Relaxed surfaces of ZnCaF4 (I41/a)

Miller indices refer to the conventional cell with roughly a = 5.3 Å, c = 10.9 Å. A slab's termination, or an adsorbate's site, needn't be the most stable one. Unless it was free, the lattice is the bulk crystal's, which may come from another functional.

A (105) slab (18 Ca, 72 F and 18 Zn atoms), relaxed in r2SCAN+rVV10:
108
Lattice="5.2329 0 0 -2.6164 14.1752 0 0 0 33.4348" pbc="T T F"
F -0.207 3.759 7.495
F -0.007 9.634 7.98
Zn 4.122 5.112 8.403
F 2.92 1.507 8.502
F -0.259 6.772 8.561
Ca 1.378 11.147 8.704
F 2.31 4.887 8.867
F 2.439 7.799 8.939
Ca 1.242 2.848 8.952
F -0.017 12.829 9.007
Zn -1.135 8.678 9.177
F 2.477 13.027 9.445
Zn 3.778 0.276 9.676
F 3.206 10.418 9.698
F -0.165 4.456 10.12
F 0.03 1.53 10.285
Ca 1.265 6.55 10.336
F 0.527 10.716 10.678
F 2.434 2.888 10.889
F -0.401 8.044 10.884
Ca -1.189 12.257 10.919
F 2.741 0.02 11.329
Zn 3.816 4.031 11.64
F 2.943 5.711 11.633
F 2.124 8.182 11.741
Zn 1.35 9.875 12.194
F -2.429 13.733 12.238
Ca 1.309 1.529 12.372
F 0.261 5.777 12.439
F 2.828 11.05 12.486
F -0.38 2.986 12.816
Ca -1.305 7.478 12.912
F 0.08 12 12.972
F -0.012 9.328 13.431
Zn 1.331 13.397 13.411
F 2.298 3.498 13.469
F 2.91 0.779 13.896
Zn 1.264 5.099 13.951
F 2.66 9.021 14.261
F 2.735 6.234 14.404
F 0.321 1.074 14.508
Ca -1.304 10.96 14.524
F 0.063 7.097 14.849
F 2.234 12.491 14.886
Ca 3.889 2.606 14.952
F -0.081 4.481 15.162
Zn 1.235 8.509 15.468
F -0.377 12.771 15.645
Zn 1.296 0.243 15.935
F 0.34 10.138 15.977
F 2.621 4.161 16.167
Ca 3.918 6.05 16.426
F 2.648 1.483 16.535
F 2.976 10.481 16.611
F 2.257 7.585 16.824
F -0.032 2.408 16.9
Ca 1.315 12.015 17.009
F 2.612 13.904 17.268
Zn 1.32 3.647 17.499
F -0.34 7.928 17.457
F 0.377 5.295 17.79
Zn -1.235 9.556 17.967
F 0.081 13.585 18.273
Ca 3.961 1.284 18.482
F 2.999 5.575 18.549
F -0.063 10.968 18.586
F 2.295 2.816 18.927
Ca 1.304 7.105 18.911
F 2.497 11.831 19.031
F 2.573 9.044 19.173
F -0.294 3.112 19.539
Zn -1.264 12.966 19.484
F 0.318 0.393 19.965
Zn 3.902 4.668 20.024
F 0.012 8.738 20.003
F -0.08 6.066 20.463
Ca 1.305 10.587 20.523
F 2.996 0.904 20.619
F 2.405 7.015 20.948
F -0.261 12.289 20.996
Ca 1.307 2.362 21.063
F 2.429 4.333 21.197
Zn -1.35 8.19 21.241
F 3.109 9.883 21.693
F 2.29 12.354 21.802
Zn 1.416 14.034 21.795
F -0.125 3.87 22.106
F 0.182 1.002 22.546
Ca 1.189 5.808 22.516
F 0.401 10.022 22.551
F -0.527 7.349 22.757
F 2.586 2.36 23.15
Ca -1.265 11.516 23.099
F 0.165 13.609 23.315
F 2.027 7.647 23.736
Zn 4.071 3.614 23.759
F 2.756 5.039 23.99
Zn 1.135 9.388 24.258
F 0.017 5.237 24.428
Ca 1.374 1.042 24.483
F 2.794 10.266 24.495
F -2.31 13.179 24.568
Ca 3.855 6.918 24.731
F -0.304 2.384 24.933
F 0.259 11.293 24.874
Zn 1.111 12.953 25.032
F 0.007 8.431 25.455
F 2.823 0.131 25.94

A (116) slab (14 Ca, 56 F and 14 Zn atoms), relaxed in r2SCAN+rVV10:
84
Lattice="7.4004 0 0 0 12.3699 0 0 0 29.6583" pbc="T T F"
F 0.807 7.501 7.859
Zn 6.719 7.302 9.04
F 6.426 5.404 9.1
Ca 2.609 7.137 9.144
F 2.9 4.958 9.174
F 4.841 7.831 9.313
F 6.739 9.573 9.723
F 2.618 9.42 9.85
F 0.757 7.458 10.408
F 2.804 1.928 10.602
F 6.65 1.775 10.653
Zn 2.82 3.793 10.656
Ca 4.709 9.735 10.696
Zn 0.944 9.962 10.712
Ca 6.541 3.983 10.774
F 1.046 11.835 11.103
F 3.098 6.786 11.385
F 1.234 4.566 11.466
F 4.437 4.166 11.683
F 6.358 6.025 11.793
Zn 6.621 0.532 12.082
F 6.022 11.031 12.054
F 3.236 10.637 12.302
Ca 2.686 0.558 12.364
Zn 4.675 6.599 12.453
Ca 1.022 6.745 12.499
F 5.048 8.514 12.48
F 0.791 9.113 12.457
F 4.872 1.173 12.837
F 6.72 3.296 12.985
F 2.545 2.7 13.249
F 0.644 0.728 13.4
Ca 4.635 3.321 13.919
Zn 2.769 9.677 13.94
Zn 0.927 3.399 14.023
F 4.301 5.644 14.036
F 2.557 7.748 13.961
Ca 6.495 9.606 13.995
F 6.804 7.316 14.087
F 1.239 5.289 14.226
F 3.011 12.26 14.642
F 1.167 10.318 14.768
F 6.233 11.685 14.89
F 4.389 9.743 15.016
F 6.161 4.345 15.432
F 0.596 2.318 15.571
F 3.1 3.989 15.623
Zn 6.473 6.235 15.636
Ca 0.906 0.028 15.664
F 4.843 1.886 15.698
Ca 2.765 6.313 15.739
Zn 4.632 12.327 15.718
F 6.757 8.906 16.259
F 4.855 6.934 16.409
F 0.68 6.338 16.673
F 2.528 8.461 16.822
F 6.61 0.52 17.201
F 2.353 1.119 17.178
Ca 6.378 2.888 17.159
Zn 2.725 3.034 17.205
Ca 4.714 9.075 17.294
F 4.164 11.367 17.356
Zn 0.78 9.102 17.576
F 1.378 10.972 17.604
F 1.042 3.608 17.866
F 2.963 5.468 17.975
F 6.166 5.068 18.192
F 4.302 2.848 18.273
F 6.354 10.169 18.556
Ca 0.86 5.65 18.884
Zn 6.457 12.041 18.946
Zn 4.58 5.84 19.003
F 0.751 7.858 19.005
Ca 2.692 12.268 18.962
F 4.596 7.706 19.056
F 6.644 2.176 19.25
F 4.782 0.213 19.808
F 0.661 0.06 19.935
F 2.56 1.802 20.346
Ca 4.791 2.496 20.514
F 4.501 4.675 20.485
Zn 0.681 2.331 20.618
F 0.975 4.229 20.559
F 6.594 2.132 21.799

A (113) slab (16 Ca, 64 F and 16 Zn atoms), relaxed in r2SCAN+rVV10:
96
Lattice="7.4004 0 0 3.7002 15.5689 0 0 0 25.2557" pbc="T T F"
F 8.44 6.65 7.558
F 7.679 10.756 7.612
Ca 6.581 5.567 7.868
F 6.183 7.903 7.869
F 3.092 7.979 7.94
F 2.229 4.147 8.099
F 4.661 10.739 8.127
F 6.57 3.487 8.302
Zn 2.702 5.975 8.272
Ca 8.297 8.871 8.411
F 4.568 5.794 8.639
Zn 4.702 8.921 8.617
F 4.18 1.586 8.828
F 6.211 14.233 9.009
Ca 6.444 11.852 9.05
F 10.475 14.267 9.089
F 0.911 1.472 9.332
F 8.434 12.825 9.449
F 9.797 10.226 9.588
Zn 10.195 12.132 9.556
Ca 8.292 15.178 9.595
Zn 4.683 15.184 9.735
Ca 2.744 2.851 9.937
F 6.605 9.684 9.917
Zn 6.567 2.701 10.022
F 6.868 5.817 10.042
F 4.56 12.364 10.189
F 2.581 5.419 10.316
F 4.306 8.185 10.363
F 8.672 7.962 10.478
F 6.095 0.944 10.728
F 4.934 3.694 10.722
F 2.897 0.609 10.938
Ca 4.755 6.016 10.986
F 8.062 3.452 11.113
Zn 8.395 6.186 11.157
F 6.8 11.878 11.539
F 4.435 14.683 11.621
F 9.917 11.732 11.736
Ca 2.759 9.301 11.752
F 8.476 14.39 11.805
Zn 6.485 9.399 11.855
F 6.254 7.457 12.138
F 4.785 10.207 12.209
F 2.981 7.055 12.329
Ca 4.695 12.504 12.438
F 2.957 3.003 12.492
Zn 8.322 12.583 12.495
Zn 2.778 0.087 12.761
Ca 6.406 0.166 12.818
F 8.144 9.667 12.764
F 8.119 5.615 12.927
F 6.316 2.463 13.047
F 4.847 5.213 13.118
Zn 4.616 3.271 13.401
F 1.183 0.938 13.52
Ca 0.941 3.369 13.503
F 6.325 13.848 13.451
F 10.366 13.556 13.635
F 4.301 0.792 13.717
Zn 2.706 6.484 14.099
F 3.039 9.218 14.142
Ca 6.345 6.654 14.269
F 8.204 12.061 14.317
F 6.167 8.976 14.534
F 5.006 11.726 14.528
F 2.428 4.708 14.778
F 6.795 4.484 14.892
F 8.52 7.251 14.94
F 6.541 0.306 15.066
F 4.233 6.853 15.213
Zn 4.534 9.969 15.233
F 4.495 2.986 15.339
Ca 8.357 9.819 15.319
Zn 10.118 13.055 15.52
Zn 0.906 0.538 15.7
F 1.303 2.444 15.667
Ca 6.509 13.06 15.661
F 6.367 15.414 15.806
F 2.789 11.198 15.924
Ca 4.657 0.818 16.205
F 4.326 13.972 16.167
F 8.589 14.006 16.247
F 6.921 11.083 16.428
Zn 6.399 3.749 16.639
F 6.533 6.876 16.617
Ca 2.804 3.798 16.845
Zn 8.399 6.695 16.983
F 4.531 9.183 16.954
F 6.44 1.931 17.128
F 8.871 8.523 17.156
F 8.009 4.691 17.316
F 4.917 4.767 17.387
Ca 4.52 7.103 17.388
F 3.422 1.914 17.643
F 2.661 6.02 17.698

A (103) slab (8 Ca, 32 F and 8 Zn atoms), relaxed in r2SCAN+rVV10:
48
Lattice="5.2329 0 0 -2.6164 9.5605 0 0 0 26.7588" pbc="T T F"
F -0.029 8.671 7.598
F 2.935 2.205 7.705
Zn 3.645 0.544 8.276
F 0.08 1.951 8.646
Ca 4.091 3.876 8.67
F 0.155 5.69 8.704
Ca -1.111 7.602 9.232
F 2.83 5.672 9.298
F 2.232 8.957 9.284
F 2.355 0.252 9.981
Zn 1.27 1.908 10.175
F 2.787 3.075 10.306
Zn 1.331 5.474 10.511
F 0.165 3.868 10.592
F 0.399 7.135 10.904
F 3.071 7.592 11.368
F -0.05 1.445 11.484
Ca 1.359 9.113 11.54
F 2.221 4.925 12.216
F 2.639 1.391 12.425
Ca 3.911 3.294 12.362
F -0.422 5.32 12.982
Zn -1.288 7.035 12.979
F 0.023 8.423 13.261
F 2.594 9.305 13.497
Zn 1.288 1.133 13.779
F 0.422 2.848 13.777
F 2.594 6.777 14.334
Ca 1.322 4.874 14.397
F 3.012 3.243 14.543
Ca 1.257 8.616 15.218
F 0.05 6.723 15.275
F 2.162 0.576 15.391
F 4.834 1.033 15.855
Zn 3.902 2.694 16.247
F -0.165 4.301 16.167
F 2.446 5.093 16.452
Zn -1.27 6.26 16.583
F 2.878 7.916 16.778
Ca 1.111 0.566 17.527
F 2.403 2.496 17.461
F 0.384 8.772 17.475
F -0.155 2.478 18.055
Ca 1.142 4.292 18.089
F -0.08 6.217 18.113
Zn 1.588 7.624 18.483
F 2.298 5.964 19.054
F 2.646 9.057 19.161
